Relaxed structures from a DFT study of Os on Mo's site at the 1/2⟨111⟩ edge dislocation in Mo (Im-3m)

They can include metastable forms and reference structures, such as a clean host or a free molecule. Learned potentials proposed many of the starting structures, and made any amorphous part.

The defect in the dipole's cell (Mo608Os), relaxed in PBEsol with the first 428 atoms held:
609
Lattice="39.4671 0 0 0.48 30.9928 -2.5555 0 0 7.6665" pbc="T T T"
Mo 0.737 15.525 -1.279
Mo 19.166 15.548 -1.276
Mo 3.352 15.666 -1.283
Mo 16.553 15.688 -1.271
Mo 5.978 15.79 -1.285
Mo 13.926 15.808 -1.269
Mo 8.623 15.868 -1.281
Mo 11.278 15.875 -1.274
Mo 19.305 20.083 -1.265
Mo 3.249 20.169 -1.292
Mo 16.651 20.191 -1.264
Mo 5.921 20.255 -1.288
Mo 8.605 20.305 -1.281
Mo 11.294 20.31 -1.274
Mo 13.979 20.27 -1.267
Mo 19.516 24.539 -1.283
Mo 3.116 24.606 -1.279
Mo 16.776 24.633 -1.279
Mo 5.853 24.684 -1.278
Mo 8.585 24.732 -1.278
Mo 11.314 24.739 -1.277
Mo 14.043 24.704 -1.277
Mo 39.632 28.833 -1.274
Mo 19.711 28.874 -1.284
Mo 2.982 28.958 -1.275
Mo 16.897 29.002 -1.282
Mo 5.782 29.067 -1.276
Mo 8.563 29.141 -1.276
Mo 14.105 29.103 -1.283
Mo 11.332 29.156 -1.281
Mo 7.921 9.15 -0.061
Mo 0.536 0.027 -0.001
Mo 17.433 0.123 -0.001
Mo 3.369 0.162 -0.002
Mo 6.193 0.287 -0.003
Mo 14.602 0.259 -0.001
Mo 8.998 0.365 -0.001
Mo 11.792 0.355 -0.001
Mo 26 4.092 0.002
Mo 28.751 4.053 -0.001
Mo 31.499 4.063 -0.003
Mo 34.255 4.121 -0.004
Mo 23.237 4.174 0.003
Mo 37.024 4.211 -0.005
Mo 0.342 4.321 -0.009
Mo 20.457 4.281 0.006
Mo 3.151 4.448 -0.015
Mo 17.654 4.41 0.012
Mo 6.005 4.602 -0.018
Mo 14.806 4.567 0.015
Mo 11.882 4.737 0
Mo 8.942 4.756 -0.001
Mo 26.061 8.509 -0.007
Mo 28.769 8.474 -0.003
Mo 31.477 8.481 0.001
Mo 34.185 8.527 0.005
Mo 23.36 8.578 -0.009
Mo 36.887 8.604 0.007
Mo 20.668 8.673 -0.008
Mo 39.581 8.703 0.005
Mo 2.783 8.817 0
Mo 17.996 8.785 -0.003
Mo 15.368 8.926 0.015
Mo 5.402 8.957 -0.021
Mo 10.372 9.237 0.008
Mo 23.472 13.054 -0.015
Mo 20.845 13.179 -0.012
Mo 39.395 13.207 0.009
Mo 2.541 13.349 0.006
Mo 18.233 13.32 -0.008
Mo 5.145 13.5 0.004
Mo 15.631 13.474 -0.004
Mo 7.76 13.626 0.002
Mo 13.021 13.609 -0.001
Mo 10.391 13.67 0
Mo 2.426 17.883 -0.013
Mo 18.353 17.864 0.012
Mo 5.066 17.995 -0.012
Mo 15.719 17.981 0.014
Mo 7.724 18.072 -0.007
Mo 10.396 18.096 0.002
Mo 13.065 18.064 0.01
Mo 2.286 22.367 -0.008
Mo 15.813 22.448 0.007
Mo 18.508 22.36 0.006
Mo 4.986 22.452 -0.007
Mo 7.693 22.509 -0.004
Mo 10.401 22.529 0.001
Mo 13.109 22.507 0.004
Mo 2.124 26.756 0.004
Mo 18.688 26.756 -0.007
Mo 4.898 26.854 0.002
Mo 7.657 26.924 0.001
Mo 10.407 26.95 0
Mo 13.156 26.926 -0.003
Mo 15.914 26.857 -0.004
Mo 24.531 30.783 -0.001
Mo 21.696 30.924 -0.001
Mo 38.594 30.931 -0.001
Mo 12.836 9.119 0.058
Mo 4.847 6.682 1.25
Mo 7.726 6.818 1.226
Mo 30.587 1.847 1.276
Mo 25.041 1.926 1.281
Mo 27.819 1.855 1.279
Mo 33.362 1.905 1.274
Mo 22.242 2.038 1.281
Mo 36.157 2.006 1.274
Mo 38.969 2.127 1.272
Mo 19.421 2.17 1.283
Mo 2.33 2.26 1.269
Mo 16.58 2.319 1.285
Mo 5.179 2.408 1.269
Mo 8.033 2.543 1.271
Mo 13.721 2.477 1.281
Mo 10.875 2.571 1.279
Mo 25.12 6.316 1.276
Mo 27.85 6.268 1.276
Mo 30.578 6.262 1.276
Mo 33.309 6.298 1.277
Mo 22.385 6.396 1.278
Mo 36.044 6.367 1.277
Mo 19.643 6.496 1.283
Mo 38.785 6.46 1.275
Mo 2.066 6.567 1.267
Mo 16.886 6.612 1.296
Mo 14.068 6.742 1.31
Mo 11.056 6.852 1.3
Mo 27.882 10.699 1.27
Mo 30.571 10.69 1.277
Mo 33.258 10.725 1.284
Mo 22.534 10.842 1.262
Mo 25.2 10.752 1.264
Mo 35.934 10.801 1.29
Mo 38.594 10.906 1.29
Mo 1.764 11.03 1.288
Mo 19.887 10.957 1.265
Mo 17.268 11.093 1.27
Mo 4.369 11.178 1.281
Mo 14.681 11.264 1.281
Mo 6.945 11.353 1.271
Mo 12.107 11.42 1.286
Mo 9.524 11.462 1.274
Mo 20.036 15.499 1.276
Mo 1.608 15.573 1.275
Mo 17.425 15.642 1.284
Mo 4.225 15.71 1.271
Mo 6.857 15.822 1.271
Mo 14.804 15.772 1.287
Mo 9.509 15.879 1.276
Mo 12.163 15.86 1.284
Mo 4.138 20.201 1.263
Mo 14.872 20.248 1.29
Mo 17.538 20.157 1.291
Mo 6.814 20.276 1.27
Mo 9.502 20.311 1.276
Mo 12.19 20.302 1.284
Mo 4.029 24.635 1.277
Mo 17.689 24.604 1.276
Mo 6.765 24.704 1.276
Mo 9.495 24.739 1.278
Mo 12.223 24.732 1.278
Mo 14.953 24.684 1.278
Mo 20.653 28.828 1.27
Mo 1.106 28.876 1.282
Mo 3.917 28.997 1.28
Mo 17.833 28.961 1.272
Mo 6.712 29.097 1.28
Mo 12.255 29.145 1.275
Mo 15.033 29.074 1.272
Mo 9.486 29.154 1.278
Mo 37.95 4.246 2.55
Mo 1.275 4.361 2.545
Mo 4.096 4.495 2.539
Mo 6.971 4.659 2.537
Mo 26.964 8.493 2.55
Mo 21.564 8.639 2.547
Mo 24.26 8.552 2.547
Mo 6.254 9.014 2.521
Mo 8.748 9.203 2.507
Mo 21.718 13.135 2.542
Mo 19.102 13.271 2.546
Mo 3.303 17.923 2.542
Mo 5.95 18.025 2.544
Mo 3.185 22.398 2.547
Mo 5.887 22.475 2.549
Mo 19.617 26.718 2.547
Mo 1.48 0.072 2.554
Mo 18.378 0.075 2.554
Mo 4.312 0.206 2.554
Mo 15.544 0.216 2.554
Mo 7.13 0.321 2.553
Mo 12.727 0.331 2.556
Mo 9.93 0.373 2.554
Mo 24.16 4.143 2.558
Mo 26.917 4.074 2.557
Mo 29.666 4.051 2.554
Mo 32.417 4.078 2.552
Mo 35.176 4.148 2.552
Mo 21.386 4.243 2.561
Mo 18.592 4.365 2.566
Mo 15.761 4.51 2.57
Mo 12.871 4.684 2.567
Mo 9.923 4.78 2.555
Mo 29.671 8.472 2.554
Mo 32.38 8.492 2.558
Mo 35.087 8.55 2.561
Mo 37.787 8.635 2.562
Mo 1.008 8.739 2.56
Mo 18.882 8.746 2.551
Mo 3.665 8.86 2.552
Mo 16.235 8.876 2.562
Mo 13.665 9.045 2.599
Mo 11.18 9.222 2.593
Mo 37.646 13.12 2.566
Mo 0.801 13.253 2.564
Mo 3.409 13.399 2.561
Mo 16.498 13.422 2.551
Mo 6.015 13.547 2.559
Mo 13.892 13.569 2.553
Mo 8.635 13.652 2.557
Mo 11.269 13.661 2.556
Mo 19.227 17.82 2.566
Mo 16.6 17.945 2.569
Mo 13.952 18.041 2.567
Mo 8.614 18.086 2.55
Mo 11.287 18.092 2.56
Mo 19.405 22.326 2.561
Mo 16.712 22.421 2.562
Mo 8.596 22.52 2.553
Mo 11.304 22.526 2.557
Mo 14.012 22.491 2.56
Mo 3.05 26.791 2.558
Mo 16.837 26.826 2.55
Mo 5.819 26.882 2.557
Mo 8.574 26.938 2.556
Mo 11.323 26.948 2.554
Mo 14.074 26.907 2.552
Mo 36.706 30.841 2.555
Mo 22.642 30.876 2.555
Mo 39.539 30.976 2.555
Mo 28.742 1.844 3.833
Mo 25.969 1.896 3.836
Mo 31.511 1.86 3.83
Mo 34.292 1.935 3.829
Mo 23.177 1.997 3.836
Mo 37.092 2.045 3.829
Mo 20.364 2.124 3.837
Mo 0.443 2.17 3.827
Mo 3.277 2.308 3.824
Mo 17.53 2.267 3.84
Mo 14.674 2.425 3.839
Mo 6.132 2.458 3.825
Mo 8.98 2.568 3.826
Mo 11.822 2.555 3.837
Mo 26.031 6.296 3.831
Mo 28.759 6.262 3.831
Mo 31.488 6.269 3.831
Mo 34.22 6.318 3.832
Mo 23.297 6.366 3.832
Mo 36.957 6.397 3.832
Mo 0.233 6.494 3.828
Mo 20.558 6.461 3.835
Mo 2.987 6.605 3.816
Mo 17.809 6.572 3.845
Mo 5.788 6.724 3.801
Mo 8.73 6.847 3.791
Mo 26.093 10.73 3.821
Mo 28.778 10.691 3.827
Mo 31.467 10.697 3.834
Mo 34.152 10.747 3.842
Mo 23.421 10.809 3.817
Mo 36.823 10.834 3.845
Mo 20.767 10.916 3.819
Mo 39.476 10.945 3.845
Mo 18.138 11.045 3.824
Mo 2.636 11.076 3.842
Mo 5.231 11.236 3.833
Mo 15.54 11.203 3.832
Mo 7.805 11.399 3.826
Mo 12.967 11.376 3.841
Mo 10.387 11.468 3.835
Mo 20.905 15.451 3.829
Mo 2.48 15.62 3.828
Mo 18.296 15.595 3.837
Mo 15.679 15.732 3.841
Mo 5.101 15.752 3.825
Mo 7.739 15.848 3.828
Mo 13.045 15.837 3.841
Mo 10.394 15.881 3.835
Mo 2.362 20.134 3.819
Mo 18.423 20.121 3.846
Mo 5.028 20.23 3.821
Mo 15.762 20.221 3.846
Mo 7.709 20.293 3.827
Mo 10.398 20.313 3.834
Mo 13.085 20.288 3.841
Mo 2.202 24.575 3.833
Mo 18.602 24.572 3.83
Mo 4.942 24.661 3.832
Mo 7.675 24.72 3.832
Mo 10.405 24.741 3.833
Mo 13.133 24.72 3.833
Mo 15.864 24.66 3.832
Mo 21.598 28.781 3.825
Mo 2.045 28.918 3.836
Mo 18.771 28.919 3.827
Mo 4.851 29.034 3.835
Mo 15.964 29.04 3.828
Mo 7.638 29.122 3.835
Mo 13.179 29.128 3.829
Mo 10.409 29.159 3.832
Mo 15.018 6.695 3.86
Mo 12.106 6.833 3.881
Mo 19.324 0.027 5.11
Mo 2.425 0.117 5.11
Mo 5.254 0.248 5.109
Mo 16.488 0.17 5.109
Mo 8.065 0.348 5.109
Mo 13.663 0.298 5.111
Mo 10.86 0.369 5.109
Mo 25.081 4.116 5.113
Mo 27.834 4.061 5.111
Mo 30.582 4.054 5.108
Mo 33.335 4.097 5.107
Mo 22.313 4.207 5.115
Mo 36.099 4.179 5.106
Mo 19.526 4.322 5.119
Mo 38.878 4.283 5.103
Mo 2.211 4.403 5.099
Mo 5.047 4.546 5.093
Mo 16.71 4.458 5.126
Mo 13.843 4.626 5.127
Mo 7.948 4.712 5.099
Mo 10.895 4.772 5.108
Mo 25.16 8.528 5.103
Mo 27.866 8.482 5.106
Mo 30.574 8.474 5.11
Mo 33.283 8.508 5.114
Mo 22.462 8.607 5.102
Mo 35.988 8.576 5.117
Mo 19.774 8.708 5.104
Mo 38.685 8.668 5.117
Mo 1.898 8.776 5.114
Mo 17.114 8.829 5.112
Mo 4.54 8.907 5.101
Mo 14.512 8.981 5.139
Mo 7.095 9.082 5.061
Mo 9.574 9.234 5.087
Mo 22.594 13.093 5.096
Mo 19.972 13.224 5.099
Mo 38.521 13.163 5.121
Mo 1.672 13.3 5.119
Mo 4.277 13.45 5.115
Mo 17.365 13.37 5.104
Mo 14.762 13.523 5.107
Mo 6.886 13.59 5.114
Mo 12.146 13.64 5.111
Mo 9.513 13.667 5.112
Mo 1.55 17.84 5.099
Mo 20.099 17.774 5.12
Mo 17.478 17.906 5.124
Mo 4.184 17.96 5.098
Mo 14.837 18.013 5.123
Mo 6.836 18.051 5.101
Mo 9.504 18.094 5.109
Mo 12.177 18.081 5.118
Mo 4.085 22.426 5.103
Mo 17.611 22.392 5.118
Mo 6.79 22.494 5.105
Mo 9.499 22.527 5.11
Mo 12.207 22.519 5.113
Mo 14.913 22.471 5.117
Mo 1.196 26.72 5.116
Mo 20.548 26.677 5.101
Mo 3.974 26.824 5.113
Mo 17.761 26.792 5.105
Mo 6.739 26.905 5.112
Mo 9.491 26.947 5.111
Mo 12.239 26.94 5.108
Mo 14.993 26.884 5.107
Mo 23.587 30.829 5.11
Mo 37.65 30.886 5.111
Mo 20.75 30.972 5.11
Mo 12.011 9.179 5.168
Mo 6.746 6.771 6.35
Mo 29.665 1.842 6.388
Mo 26.895 1.872 6.391
Mo 32.435 1.88 6.385
Mo 24.11 1.959 6.391
Mo 35.223 1.969 6.385
Mo 21.304 2.08 6.392
Mo 38.03 2.085 6.383
Mo 1.385 2.214 6.382
Mo 18.477 2.218 6.394
Mo 4.227 2.357 6.38
Mo 15.628 2.372 6.396
Mo 7.084 2.505 6.384
Mo 12.77 2.521 6.391
Mo 9.927 2.575 6.386
Mo 24.209 6.34 6.387
Mo 26.94 6.28 6.386
Mo 29.668 6.26 6.387
Mo 32.398 6.281 6.387
Mo 35.132 6.341 6.387
Mo 21.472 6.427 6.389
Mo 37.871 6.428 6.387
Mo 1.149 6.53 6.381
Mo 18.727 6.533 6.397
Mo 3.913 6.644 6.367
Mo 15.956 6.653 6.412
Mo 13.098 6.794 6.433
Mo 9.837 6.851 6.375
Mo 26.987 10.712 6.378
Mo 29.674 10.688 6.385
Mo 32.363 10.709 6.392
Mo 24.31 10.779 6.374
Mo 35.044 10.772 6.399
Mo 21.649 10.878 6.373
Mo 37.71 10.868 6.401
Mo 0.888 10.987 6.401
Mo 19.011 11 6.377
Mo 3.505 11.125 6.396
Mo 16.403 11.146 6.383
Mo 6.089 11.297 6.385
Mo 13.826 11.325 6.396
Mo 8.665 11.438 6.381
Mo 11.248 11.452 6.396
Mo 29.693 19.532 -1.275
Mo 27.116 19.641 -1.295
Mo 32.274 19.606 -1.274
Mo 24.541 19.808 -1.279
Mo 34.849 19.762 -1.274
Mo 37.443 19.924 -1.285
Mo 21.938 19.955 -1.271
Mo 0.598 20.057 -1.291
Mo 31.29 24.086 -1.271
Mo 27.9 24.183 -1.329
Mo 25.038 24.311 -1.308
Mo 22.26 24.427 -1.292
Mo 37.086 24.4 -1.26
Mo 39.841 24.51 -1.274
Mo 28.25 28.444 -1.285
Mo 31.085 28.42 -1.275
Mo 33.929 28.529 -1.274
Mo 25.394 28.582 -1.286
Mo 22.54 28.735 -1.287
Mo 36.791 28.692 -1.271
Mo 34.281 24.277 -1.241
Mo 28.924 21.792 -0.097
Mo 28.784 12.91 -0.007
Mo 31.458 12.917 0.004
Mo 26.12 12.963 -0.013
Mo 34.122 12.975 0.01
Mo 36.768 13.079 0.012
Mo 28.801 17.336 0.004
Mo 26.185 17.443 0
Mo 31.438 17.352 -0.002
Mo 34.059 17.455 -0.008
Mo 23.579 17.583 0.002
Mo 36.666 17.6 -0.005
Mo 20.973 17.729 0.008
Mo 39.273 17.748 -0.01
Mo 26.43 21.973 -0.046
Mo 33.831 21.979 0.045
Mo 23.843 22.127 -0.009
Mo 36.417 22.141 0.007
Mo 21.193 22.252 0.002
Mo 39.068 22.265 -0.005
Mo 30.138 26.196 -0.003
Mo 27.182 26.331 -0.015
Mo 33.071 26.314 0.009
Mo 24.301 26.497 -0.02
Mo 35.971 26.505 0.015
Mo 21.479 26.636 -0.012
Mo 38.797 26.643 0.009
Mo 30.144 30.623 -0.002
Mo 27.349 30.67 -0.003
Mo 32.939 30.673 0
Mo 35.757 30.792 0
Mo 31.352 21.781 0.067
Mo 28.944 24.133 1.232
Mo 25.986 24.269 1.244
Mo 27.91 15.148 1.271
Mo 30.563 15.118 1.277
Mo 25.27 15.233 1.269
Mo 33.214 15.18 1.284
Mo 35.847 15.29 1.283
Mo 22.649 15.36 1.271
Mo 38.464 15.428 1.28
Mo 30.557 19.534 1.279
Mo 27.98 19.602 1.261
Mo 33.134 19.648 1.292
Mo 25.404 19.749 1.271
Mo 35.71 19.819 1.277
Mo 22.811 19.909 1.283
Mo 20.187 20.042 1.288
Mo 38.313 19.971 1.267
Mo 1.479 20.097 1.263
Mo 32.325 24.159 1.329
Mo 35.221 24.319 1.304
Mo 23.181 24.387 1.257
Mo 38.007 24.437 1.29
Mo 1.288 24.543 1.279
Mo 20.428 24.502 1.271
Mo 29.198 28.421 1.271
Mo 32.03 28.443 1.282
Mo 26.349 28.529 1.272
Mo 34.883 28.583 1.282
Mo 23.489 28.685 1.268
Mo 37.74 28.742 1.284
Mo 27.006 12.939 2.544
Mo 24.353 13.022 2.541
Mo 32.322 17.361 2.548
Mo 37.535 17.65 2.549
Mo 0.678 17.794 2.545
Mo 29.733 21.764 2.513
Mo 27.265 21.903 2.49
Mo 24.715 22.08 2.537
Mo 0.493 22.3 2.549
Mo 28.173 26.267 2.547
Mo 25.252 26.445 2.536
Mo 22.415 26.591 2.54
Mo 29.676 12.907 2.552
Mo 32.348 12.929 2.562
Mo 35.005 13.007 2.566
Mo 29.686 17.34 2.557
Mo 27.059 17.406 2.559
Mo 24.448 17.534 2.557
Mo 34.932 17.499 2.551
Mo 21.843 17.681 2.562
Mo 34.684 22.039 2.582
Mo 22.081 22.214 2.555
Mo 37.297 22.185 2.555
Mo 31.106 26.211 2.554
Mo 34.053 26.387 2.569
Mo 36.917 26.554 2.569
Mo 39.731 26.683 2.562
Mo 28.283 30.644 2.553
Mo 31.075 30.629 2.554
Mo 25.472 30.743 2.554
Mo 33.876 30.709 2.556
Mo 32.171 21.84 2.659
Mo 28.793 15.13 3.828
Mo 31.448 15.133 3.835
Mo 26.147 15.199 3.823
Mo 34.097 15.208 3.841
Mo 23.521 15.315 3.825
Mo 36.721 15.335 3.838
Mo 39.336 15.476 3.834
Mo 28.839 19.569 3.83
Mo 31.42 19.561 3.834
Mo 26.263 19.696 3.824
Mo 33.997 19.697 3.844
Mo 23.678 19.86 3.835
Mo 36.576 19.874 3.828
Mo 21.065 19.999 3.843
Mo 39.189 20.015 3.821
Mo 30.066 24.093 3.838
Mo 26.946 24.225 3.783
Mo 24.107 24.349 3.807
Mo 21.344 24.465 3.823
Mo 38.926 24.475 3.84
Mo 30.142 28.414 3.831
Mo 27.301 28.482 3.827
Mo 32.979 28.481 3.837
Mo 24.44 28.634 3.824
Mo 35.839 28.64 3.839
Mo 38.686 28.788 3.839
Mo 33.332 24.219 3.878
Mo 36.16 24.36 3.854
Mo 28.088 21.866 5.036
Mo 27.895 12.923 5.101
Mo 30.567 12.908 5.111
Mo 25.235 12.989 5.097
Mo 33.235 12.95 5.12
Mo 35.889 13.04 5.122
Mo 30.562 17.337 5.11
Mo 27.93 17.37 5.111
Mo 33.188 17.41 5.107
Mo 25.316 17.487 5.112
Mo 35.8 17.548 5.107
Mo 22.711 17.633 5.115
Mo 38.403 17.7 5.103
Os 30.546 21.706 5.122
Mo 25.574 22.031 5.081
Mo 35.554 22.092 5.127
Mo 22.966 22.173 5.107
Mo 38.179 22.227 5.108
Mo 1.39 22.335 5.104
Mo 20.299 22.289 5.115
Mo 29.16 26.215 5.112
Mo 32.089 26.248 5.111
Mo 26.212 26.39 5.088
Mo 35.016 26.449 5.127
Mo 23.356 26.545 5.094
Mo 37.86 26.599 5.122
Mo 29.215 30.629 5.109
Mo 32.005 30.646 5.111
Mo 26.412 30.703 5.109
Mo 34.815 30.749 5.111
Mo 33.016 21.925 5.177
Mo 29.679 15.122 6.386
Mo 27.026 15.167 6.379
Mo 32.333 15.153 6.393
Mo 34.972 15.248 6.397
Mo 24.395 15.273 6.38
Mo 21.777 15.406 6.383
Mo 37.593 15.381 6.392
